Relaxed structures from a DFT study of these cases:
- a Si dangling bond (backed by two N and one O) with added Br near the interface of SiO2 on Si3N4
- a Si dangling bond (backed by two N and one O) near the interface of SiO2 on Si3N4

They can include metastable forms and reference structures, such as a clean host or a free molecule. Learned potentials proposed many of the starting structures, and made any amorphous part.

A periodic cell (BrH10N81O75Si97), relaxed in r2SCAN:
264
Lattice="11.3 0 0 0 11.3 0 0.0291 0.0511 25.4063" pbc="T T T"
Si 6.856 8.635 0.244
O 6.282 10.153 0.164
O 9.014 5.852 0.34
N 1.776 6.462 0.334
Si 3.197 9.725 0.319
N 10.7 7.857 0.417
O 10.483 10.575 0.397
Si 9.471 2.14 0.726
O 10.945 2.792 0.75
O 5.002 5.918 0.766
N 4.168 8.355 0.818
N 1.654 9.26 0.879
Si 1.087 1.966 0.985
Si 6.117 4.778 1.064
N 3.753 11.143 1.105
Si 3.441 3.813 1.3
Si 5.486 10.907 1.313
N 8.236 3.062 1.37
Si 9.999 6.591 1.389
O 2.466 2.55 1.609
N 6.234 1.025 1.697
N 5.053 3.498 1.711
N 6.614 7.968 1.828
N 9.21 0.829 1.953
N 11.192 5.468 1.984
Si 1.513 6.113 1.954
Si 10.587 11.107 1.955
N 0.639 0.888 2.217
Si 7.722 1.569 2.204
N 2.712 4.953 2.333
N 7.083 5.28 2.427
Si 5.01 8.403 2.376
Si 1.287 9.171 2.579
Si 5.465 2.168 2.753
N 5.172 10.038 2.822
Si 7.994 3.898 2.853
Si 7.377 6.922 2.944
N 9.138 7.087 2.884
N 10.97 9.742 2.9
Si 3.726 11.009 2.899
H 10.258 9.021 2.967
N 1.46 7.52 3.068
N 7.007 2.569 3.489
Si 10.962 4.604 3.456
H 3.63 6.839 3.461
N 2.353 10.172 3.519
N 4.253 1.265 3.641
N 0.866 3.42 3.734
N 4.389 7.463 3.687
Si 0.699 1.693 3.831
N 9.476 3.83 3.755
Si 2.373 4.236 3.849
H 9.721 1.86 4.112
N 10.463 1.278 4.467
Si 9.643 6.711 4.528
N 11.146 5.986 4.635
N 6.816 7.373 4.58
N 2.404 5.658 4.737
Si 1.33 6.908 4.722
N 1.931 1.131 4.921
N 3.417 3.514 4.999
Si 3.494 1.851 5.124
N 8.424 5.541 5.115
Si 1.871 10.702 5.109
H 7.406 2.465 5.235
Si 5.232 7.195 5.159
Si 9.029 4.015 5.479
N 0.311 10.391 5.689
Si 10.275 0.299 5.794
N 9.258 7.769 5.845
Si 7.775 6.837 5.924
N 8.072 2.698 5.985
Si 3.296 4.977 5.967
N 4.859 5.651 6.024
N 1.838 7.689 6.213
N 3.064 10.132 6.239
N 8.91 10.672 6.282
H 10.845 5.008 6.396
H 5.546 10.668 6.414
N 5.054 8.263 6.556
N 4.162 1.523 6.694
N 10.165 4.312 6.68
Si 3.343 8.511 6.797
Si 9.287 9.071 6.899
Si 4.276 11.118 6.972
N 10.727 0.843 7.327
N 2.269 5.158 7.381
Si 5.785 5.259 7.438
N 6.996 6.544 7.402
Si 0.349 10.627 7.394
Si 7.467 2.479 7.57
N 6.058 3.531 7.657
Si 1.814 6.783 7.747
N 7.689 9.149 7.755
Si 7.978 10.886 7.761
N 6.794 0.859 7.927
Si 6.32 8.126 7.859
N 10.75 9.273 7.965
Si 4.669 2.539 8.095
N 1.628 0.196 8.157
N 0.581 3.148 8.284
Si 10.247 3.79 8.267
N 3.155 7.679 8.327
Si 0.528 1.484 8.421
N 8.924 2.708 8.529
Si 1.953 4.054 8.644
N 4.215 10.83 8.701
N 3.262 3.078 8.892
N 4.895 5.534 8.855
N 0.574 6.938 8.955
Si 5.661 0.36 9.245
N 8.875 11.16 9.202
Si 0.232 8.594 9.315
Si 4.287 7.008 9.447
Si 2.595 10.954 9.444
N 5.608 8.139 9.47
Si 9.403 1.456 9.61
N 10.215 4.847 9.617
H 5.266 4.976 9.616
N 5.097 1.849 9.717
N 1.691 9.536 9.88
N 11.088 1.259 9.984
N 1.704 4.818 10.181
H 9.374 4.802 10.174
Si 0.242 5.729 10.225
N 6.466 10.639 10.307
Si 3.57 2.289 10.43
N 2.417 0.983 10.681
Si 8.05 11.169 10.692
N 10.899 8.679 10.906
Si 5.859 9.132 10.851
N 8.435 1.57 11.006
N 3.855 6.492 11.041
H 8.79 7.042 11.068
Si 0.653 0.853 11.385
Si 2.925 5.016 11.365
Si 1.171 9.206 11.481
N 3.685 3.477 11.718
Si 9.97 7.537 11.789
N 11.163 6.245 11.86
O 7.031 8.732 11.94
N 4.456 9.181 11.915
N 8.705 10.74 12.244
Si 3.762 7.638 12.325
N 0.948 10.67 12.292
N 2.033 8.007 12.416
Si 9.088 1.154 12.513
N 10.787 1.591 12.604
O 2.232 5.41 12.796
O 5.643 4.749 12.918
Si 1.15 6.608 12.954
Si 7.429 9.932 13.012
N 6.086 11.066 13.042
Si 4.564 3.547 13.25
N 9.627 8.17 13.342
Si 4.602 10.254 13.32
H 10.19 8.996 13.525
O 3.259 11.146 13.538
O 5.443 2.253 13.594
O 8.066 1.608 13.716
N 4.668 7.05 13.752
Si 1.698 10.751 13.819
Si 6.032 5.968 13.912
O 7.479 6.76 13.908
Si 6.519 1.139 13.977
Si 0.148 1.908 14.123
O 1.286 3.047 14.112
O 0.835 6.878 14.534
Si 8.427 7.956 14.542
O 0.892 0.559 14.644
O 3.65 3.768 14.618
O 1.534 9.424 14.695
N 7.565 9.445 14.662
N 4.838 9.544 14.898
O 10.336 2.317 15.197
Si 4.522 7.912 15.245
O 6.216 5.159 15.319
Si 2.283 3.294 15.382
O 6.376 0.524 15.489
Si 1.539 8.016 15.473
Si 6.273 10.182 15.641
O 3.058 7.609 15.839
O 9.132 7.799 15.986
O 2.447 1.882 16.219
O 5.648 7.399 16.324
O 1.525 4.362 16.396
Si 6.354 5.972 16.709
Si 10.267 2.057 16.786
O 10.512 5.797 16.797
O 0.832 8.242 16.9
O 8.746 1.632 17.046
O 0.088 0.995 17.243
Si 9.325 6.799 17.239
O 6.132 9.932 17.247
O 7.848 6.107 17.331
Si 1.696 0.921 17.35
Si 0.241 4.692 17.377
O 1.97 10.599 17.462
O 10.618 3.392 17.601
O 5.501 5.134 17.752
Si 1.237 9.278 18.098
O 4.715 2.798 18.357
Si 7.992 1.778 18.46
O 6.835 0.71 18.608
O 7.312 3.246 18.606
Si 5.832 10.778 18.605
O 2.272 1.603 18.71
Si 5.835 3.911 18.739
O 9.707 7.501 18.667
O 11.114 9.713 18.747
O 4.377 0.171 18.759
O 0.677 5.187 18.84
Si 3.839 1.662 19.114
O 2.15 8.457 19.187
O 9.12 1.366 19.534
Si 10.001 8.845 19.551
O 8.57 9.559 19.76
O 6.049 9.877 19.939
O 5.763 4.625 20.182
O 3.883 6.599 20.189
Si 0.796 5.042 20.445
Si 2.562 7.52 20.465
O 3.943 2.139 20.654
O 1.878 3.86 20.668
Si 7.396 9.877 20.846
O 1.366 6.499 20.908
Si 9.038 1.017 21.111
Si 4.865 5.635 21.072
O 10.611 8.759 21.068
O 10.709 4.647 21.229
O 7.718 0.08 21.427
Si 3.149 3.277 21.481
O 10.286 0.092 21.561
O 9.028 2.53 21.707
O 2.926 8.489 21.724
O 4.003 4.575 21.958
O 5.816 6.564 21.967
O 7.279 8.766 22.027
Si 10.855 9.988 22.134
Si 10.057 3.614 22.337
O 1.137 10.277 22.364
O 2.645 2.483 22.769
O 11.26 2.71 22.92
Si 6.814 7.445 22.875
Si 2.2 9.215 22.964
O 8.092 6.529 23.289
O 10.153 9.516 23.513
Si 1.376 2.936 23.628
O 9.297 4.342 23.58
O 1.428 4.618 23.732
O 1.278 8.149 23.781
O 3.66 6.554 23.992
O 3.218 9.835 24.076
Br 8.62 1.265 24.339
Si 8.327 5.355 24.396
N 6.092 7.809 24.387
Si 2.524 5.504 24.558
O 1.485 1.851 24.836
O 6.928 4.741 25.003
Si 4.692 7.168 25.123
Si 9.947 9.282 25.096
O 3.349 4.244 25.161
O 8.426 8.887 25.336
Si 1.059 7.984 25.372

A periodic cell (BrH10N81O75Si97), relaxed in HSE06:
264
Lattice="11.3 0 0 0 11.3 0 0.0291 0.0511 25.4063" pbc="T T T"
O 6.282 10.15 0.175
O 9.024 5.851 0.338
Si 6.85 8.632 0.252
Si 3.199 9.718 0.327
N 1.772 6.463 0.352
N 10.7 7.86 0.436
O 10.471 10.573 0.409
Si 9.47 2.14 0.743
O 10.941 2.791 0.762
O 5.009 5.908 0.771
N 4.173 8.353 0.825
N 1.656 9.257 0.891
Si 1.084 1.977 0.998
Si 6.123 4.769 1.071
N 3.755 11.135 1.113
Si 3.442 3.816 1.314
Si 5.484 10.899 1.325
N 8.231 3.06 1.385
Si 9.997 6.589 1.397
O 2.462 2.557 1.627
N 6.234 1.016 1.711
N 5.054 3.495 1.719
N 6.609 7.963 1.834
N 9.211 0.835 1.964
N 11.188 5.471 2
Si 1.507 6.116 1.971
Si 10.586 11.111 1.962
N 0.637 0.889 2.221
Si 7.72 1.569 2.212
N 2.707 4.955 2.343
N 7.084 5.275 2.433
Si 5.009 8.4 2.384
Si 1.285 9.174 2.587
Si 5.464 2.163 2.757
N 5.167 10.035 2.83
Si 7.989 3.895 2.866
N 9.133 7.085 2.887
N 10.971 9.746 2.905
Si 3.723 11.007 2.904
Si 7.374 6.915 2.95
H 10.26 9.026 2.969
N 1.453 7.523 3.08
N 7.003 2.564 3.496
Si 10.956 4.608 3.47
H 3.624 6.837 3.466
N 2.35 10.174 3.527
N 4.251 1.263 3.645
N 0.856 3.417 3.738
N 4.383 7.46 3.69
Si 0.695 1.69 3.833
N 9.47 3.832 3.768
Si 2.362 4.231 3.852
H 9.727 1.878 4.129
N 10.46 1.277 4.469
Si 9.632 6.708 4.528
N 11.138 5.988 4.645
N 6.806 7.371 4.578
N 2.393 5.653 4.738
Si 1.325 6.905 4.728
N 1.929 1.13 4.919
N 3.405 3.512 5.002
Si 3.49 1.85 5.123
N 8.412 5.546 5.111
Si 1.866 10.705 5.114
H 7.405 2.471 5.234
Si 5.225 7.189 5.16
Si 9.02 4.023 5.487
N 0.304 10.398 5.693
Si 10.271 0.3 5.795
N 9.245 7.771 5.84
Si 7.765 6.843 5.919
N 8.063 2.707 5.987
Si 3.289 4.976 5.966
N 4.851 5.648 6.02
N 1.84 7.683 6.215
N 3.053 10.13 6.245
N 8.906 10.672 6.279
H 10.816 5.035 6.406
H 5.535 10.657 6.43
N 5.045 8.26 6.551
N 4.158 1.52 6.691
N 10.147 4.332 6.691
Si 3.337 8.51 6.797
Si 9.278 9.073 6.893
Si 4.262 11.118 6.977
N 10.711 0.839 7.335
N 2.268 5.157 7.379
Si 5.778 5.26 7.432
N 6.984 6.545 7.393
Si 0.333 10.627 7.398
Si 7.459 2.482 7.571
N 6.05 3.532 7.656
Si 1.818 6.78 7.747
N 7.676 9.15 7.735
Si 6.309 8.125 7.847
Si 7.965 10.885 7.752
N 6.783 0.861 7.922
N 10.739 9.268 7.96
N 1.617 0.198 8.146
Si 4.665 2.535 8.091
N 0.572 3.15 8.28
Si 10.24 3.792 8.271
N 3.153 7.68 8.326
Si 0.521 1.486 8.418
N 8.918 2.708 8.526
Si 1.947 4.054 8.639
N 4.201 10.833 8.703
N 4.892 5.534 8.849
N 3.255 3.077 8.884
N 0.575 6.936 8.947
Si 5.65 0.36 9.237
N 8.863 11.15 9.19
Si 0.228 8.59 9.305
Si 4.288 7.007 9.439
Si 2.581 10.961 9.435
N 5.606 8.138 9.459
Si 9.401 1.443 9.588
N 10.213 4.851 9.617
H 5.265 4.977 9.608
N 5.083 1.847 9.709
N 1.681 9.538 9.865
N 11.08 1.25 9.974
N 1.705 4.822 10.171
H 9.385 4.79 10.19
Si 0.243 5.732 10.217
N 6.457 10.639 10.296
Si 3.556 2.289 10.418
N 2.399 0.986 10.669
Si 8.041 11.168 10.679
Si 5.862 9.129 10.839
N 10.902 8.669 10.898
N 8.435 1.562 10.986
N 3.859 6.486 11.031
H 8.796 7.028 11.056
Si 0.647 0.845 11.37
Si 2.926 5.016 11.353
Si 1.171 9.2 11.465
N 3.676 3.473 11.708
Si 9.972 7.529 11.78
N 11.17 6.245 11.852
O 7.044 8.733 11.916
N 4.468 9.164 11.907
N 8.704 10.74 12.228
Si 3.766 7.628 12.314
N 0.949 10.665 12.274
N 2.04 8.008 12.4
Si 9.086 1.151 12.492
N 10.788 1.58 12.588
O 2.238 5.416 12.782
O 5.627 4.737 12.921
Si 1.157 6.612 12.94
Si 7.435 9.925 12.996
N 6.089 11.052 13.026
Si 4.55 3.534 13.242
N 9.616 8.165 13.327
Si 4.611 10.235 13.306
H 10.182 8.984 13.52
O 3.266 11.12 13.511
O 5.43 2.238 13.575
O 8.054 1.613 13.682
N 4.666 7.042 13.743
Si 1.706 10.743 13.795
Si 6.025 5.958 13.906
O 7.469 6.753 13.893
Si 6.516 1.132 13.951
Si 0.141 1.892 14.111
O 1.244 3.061 14.133
O 0.842 6.887 14.518
Si 8.418 7.944 14.525
O 0.921 0.564 14.616
O 3.63 3.741 14.604
N 7.565 9.437 14.645
O 1.529 9.425 14.679
N 4.846 9.534 14.884
O 10.306 2.246 15.179
Si 4.526 7.906 15.233
O 6.217 5.155 15.312
Si 2.264 3.293 15.384
O 6.382 0.52 15.462
Si 1.544 8.022 15.46
Si 6.277 10.181 15.621
O 3.06 7.615 15.822
O 9.119 7.782 15.969
O 2.428 1.888 16.226
O 5.644 7.388 16.315
O 1.528 4.372 16.397
Si 6.351 5.964 16.701
Si 10.259 2.035 16.772
O 10.511 5.807 16.807
O 0.846 8.25 16.889
O 8.746 1.616 17.064
O 0.087 0.991 17.247
Si 9.315 6.8 17.234
O 6.131 9.943 17.228
O 7.841 6.104 17.325
Si 1.694 0.921 17.358
Si 0.235 4.688 17.367
O 10.608 3.39 17.545
O 1.966 10.601 17.473
O 5.504 5.117 17.738
Si 1.24 9.273 18.099
O 4.716 2.797 18.38
Si 7.992 1.774 18.473
O 6.84 0.703 18.611
O 7.311 3.239 18.613
Si 5.835 10.775 18.594
O 2.279 1.596 18.712
Si 5.839 3.909 18.741
O 9.686 7.508 18.659
O 4.385 0.171 18.759
O 0.66 5.145 18.841
O 11.116 9.692 18.751
Si 3.842 1.655 19.123
O 2.153 8.453 19.185
O 9.112 1.369 19.555
Si 9.994 8.84 19.554
O 8.568 9.556 19.768
O 6.052 9.87 19.924
O 5.772 4.644 20.172
O 3.882 6.604 20.2
Si 0.791 5.026 20.443
Si 2.555 7.516 20.464
O 3.932 2.124 20.665
O 1.878 3.855 20.678
Si 7.388 9.871 20.845
O 1.358 6.489 20.883
Si 9.03 1.008 21.127
Si 4.868 5.636 21.07
O 10.599 8.756 21.072
O 10.708 4.634 21.232
O 7.709 0.071 21.432
Si 3.148 3.271 21.485
O 10.272 0.08 21.579
O 9.033 2.517 21.729
O 2.901 8.48 21.73
O 4.014 4.565 21.943
O 5.812 6.559 21.975
O 7.261 8.761 22.023
Si 10.843 9.976 22.146
Si 10.057 3.611 22.346
O 1.123 10.265 22.376
O 2.646 2.492 22.781
O 11.264 2.724 22.939
Si 6.807 7.442 22.879
Si 2.188 9.208 22.975
O 8.082 6.529 23.296
O 10.148 9.506 23.527
Si 1.381 2.95 23.641
O 9.29 4.349 23.574
O 1.436 4.626 23.747
O 1.273 8.145 23.799
O 3.658 6.552 24.014
O 3.207 9.828 24.085
Br 8.608 1.281 24.362
Si 8.328 5.356 24.4
N 6.09 7.808 24.393
Si 2.524 5.507 24.581
O 1.489 1.872 24.852
O 6.936 4.737 25.014
Si 4.697 7.162 25.136
Si 9.941 9.278 25.11
O 3.344 4.244 25.178
Si 1.056 7.984 25.388
O 8.422 8.881 25.351
